Relaxed surfaces of Sc6As2S (P-62m)

Miller indices refer to the conventional cell with roughly a = 7.3 Å, c = 3.7 Å. A slab's termination, or an adsorbate's site, needn't be the most stable one. Unless it was free, the lattice is the bulk crystal's, which may come from another functional.

A (10-10) slab (8 As, 4 S and 24 Sc atoms), relaxed in RPBE:
36
Lattice="3.7845 0 0 0 14.7768 0 0 0 27.6971" pbc="T T F"
Sc 1.892 1.864 7.416
S 0 0.093 7.669
Sc 0 4.393 7.704
Sc 1.892 6.566 8.923
Sc 1.892 13.681 8.887
As 1.892 3.628 9.629
As 1.892 11.108 9.812
Sc 0 1.443 10.005
Sc 0 9.003 10.077
Sc 0 5.224 11.191
Sc 0 12.564 11.319
As 1.892 14.755 11.586
As 1.892 7.372 11.661
Sc 1.892 2.728 12.272
Sc 1.892 10.099 12.298
Sc 0 0.703 13.849
S 0 3.665 13.849
Sc 1.892 5.528 13.849
Sc 0 8.069 13.849
S 0 11.159 13.849
Sc 1.892 13.031 13.849
Sc 1.892 2.728 15.425
Sc 1.892 10.099 15.399
As 1.892 7.372 16.036
As 1.892 14.755 16.111
Sc 0 12.564 16.378
Sc 0 5.224 16.506
Sc 0 9.003 17.62
Sc 0 1.443 17.692
As 1.892 11.108 17.886
As 1.892 3.628 18.068
Sc 1.892 6.566 18.774
Sc 1.892 13.681 18.811
S 0 0.093 20.028
Sc 0 4.393 19.993
Sc 1.892 1.864 20.281

A (10-10) slab with N added as an adsorbate (16 As, 1 N, 8 S and 48 Sc atoms), relaxed in RPBE with the first 54 atoms held:
73
Lattice="7.5691 0 0 0 14.7768 0 0 0 27.6971" pbc="T T F"
Sc 1.892 1.864 6.166
Sc 5.677 1.864 6.166
S 0 0.093 6.419
S 3.785 0.093 6.419
Sc 0 4.393 6.454
Sc 3.785 4.393 6.454
Sc 1.892 13.681 7.637
Sc 5.677 13.681 7.637
Sc 1.892 6.566 7.673
Sc 5.677 6.566 7.673
As 1.892 3.628 8.379
As 5.677 3.628 8.379
As 1.892 11.108 8.562
As 5.677 11.108 8.562
Sc 0 1.443 8.755
Sc 3.785 1.443 8.755
Sc 0 9.003 8.827
Sc 3.785 9.003 8.827
Sc 0 5.224 9.941
Sc 3.785 5.224 9.941
Sc 0 12.564 10.069
Sc 3.785 12.564 10.069
As 1.892 14.755 10.336
As 5.677 14.755 10.336
As 1.892 7.372 10.411
As 5.677 7.372 10.411
Sc 1.892 2.728 11.022
Sc 5.677 2.728 11.022
Sc 1.892 10.099 11.048
Sc 5.677 10.099 11.048
Sc 0 0.703 12.599
Sc 3.785 0.703 12.599
S 0 3.665 12.599
S 3.785 3.665 12.599
Sc 1.892 5.528 12.599
Sc 5.677 5.528 12.599
Sc 0 8.069 12.599
Sc 3.785 8.069 12.599
S 0 11.159 12.599
S 3.785 11.159 12.599
Sc 1.892 13.031 12.599
Sc 5.677 13.031 12.599
Sc 1.892 10.099 14.149
Sc 5.677 10.099 14.149
Sc 1.892 2.728 14.175
Sc 5.677 2.728 14.175
As 1.892 7.372 14.786
As 5.677 7.372 14.786
As 1.892 14.755 14.861
As 5.677 14.755 14.861
Sc 0 12.564 15.128
Sc 3.785 12.564 15.128
Sc 0 5.224 15.256
Sc 3.785 5.224 15.256
Sc 3.785 1.404 16.437
Sc 0 8.903 16.379
Sc 3.785 9.057 16.362
Sc 0 1.437 16.453
As 1.866 11.086 16.64
As 5.703 11.086 16.64
As 1.942 3.545 16.806
As 5.627 3.545 16.807
N 0 6.376 17.606
Sc 2.023 6.635 17.56
Sc 5.547 6.634 17.559
Sc 1.876 13.662 17.562
Sc 5.693 13.661 17.563
Sc 0.001 4.489 18.523
Sc 3.784 4.328 18.739
S 0 0.095 18.801
S 3.784 0.061 18.774
Sc 1.915 1.839 19.057
Sc 5.655 1.839 19.057

A (10-10) slab with N added as an adsorbate (16 As, 1 N, 8 S and 48 Sc atoms), relaxed in RPBE with the first 54 atoms held:
73
Lattice="7.5691 0 0 0 14.7768 0 0 0 27.6971" pbc="T T F"
Sc 1.892 1.864 6.166
Sc 5.677 1.864 6.166
S 0 0.093 6.419
S 3.785 0.093 6.419
Sc 0 4.393 6.454
Sc 3.785 4.393 6.454
Sc 1.892 13.681 7.637
Sc 5.677 13.681 7.637
Sc 1.892 6.566 7.673
Sc 5.677 6.566 7.673
As 1.892 3.628 8.379
As 5.677 3.628 8.379
As 1.892 11.108 8.562
As 5.677 11.108 8.562
Sc 0 1.443 8.755
Sc 3.785 1.443 8.755
Sc 0 9.003 8.827
Sc 3.785 9.003 8.827
Sc 0 5.224 9.941
Sc 3.785 5.224 9.941
Sc 0 12.564 10.069
Sc 3.785 12.564 10.069
As 1.892 14.755 10.336
As 5.677 14.755 10.336
As 1.892 7.372 10.411
As 5.677 7.372 10.411
Sc 1.892 2.728 11.022
Sc 5.677 2.728 11.022
Sc 1.892 10.099 11.048
Sc 5.677 10.099 11.048
Sc 0 0.703 12.599
Sc 3.785 0.703 12.599
S 0 3.665 12.599
S 3.785 3.665 12.599
Sc 1.892 5.528 12.599
Sc 5.677 5.528 12.599
Sc 0 8.069 12.599
Sc 3.785 8.069 12.599
S 0 11.159 12.599
S 3.785 11.159 12.599
Sc 1.892 13.031 12.599
Sc 5.677 13.031 12.599
Sc 1.892 10.099 14.149
Sc 5.677 10.099 14.149
Sc 1.892 2.728 14.175
Sc 5.677 2.728 14.175
As 1.892 7.372 14.786
As 5.677 7.372 14.786
As 1.892 14.755 14.861
As 5.677 14.755 14.861
Sc 0 12.564 15.128
Sc 3.785 12.564 15.128
Sc 0 5.224 15.256
Sc 3.785 5.224 15.256
Sc 0 1.397 16.357
Sc 0 8.99 16.371
Sc 3.785 9.032 16.35
Sc 3.785 1.449 16.456
As 1.886 11.106 16.642
As 5.683 11.106 16.641
As 1.889 3.585 16.873
As 5.681 3.585 16.873
Sc 2.017 6.625 17.513
Sc 5.552 6.625 17.513
Sc 2.012 13.672 17.538
Sc 5.557 13.672 17.538
S 0 14.722 18.639
Sc 3.785 4.409 18.708
S 3.785 0.235 18.853
Sc 0 4.508 18.85
Sc 1.641 1.852 19.217
Sc 5.929 1.852 19.218
N 0 2.846 19.877
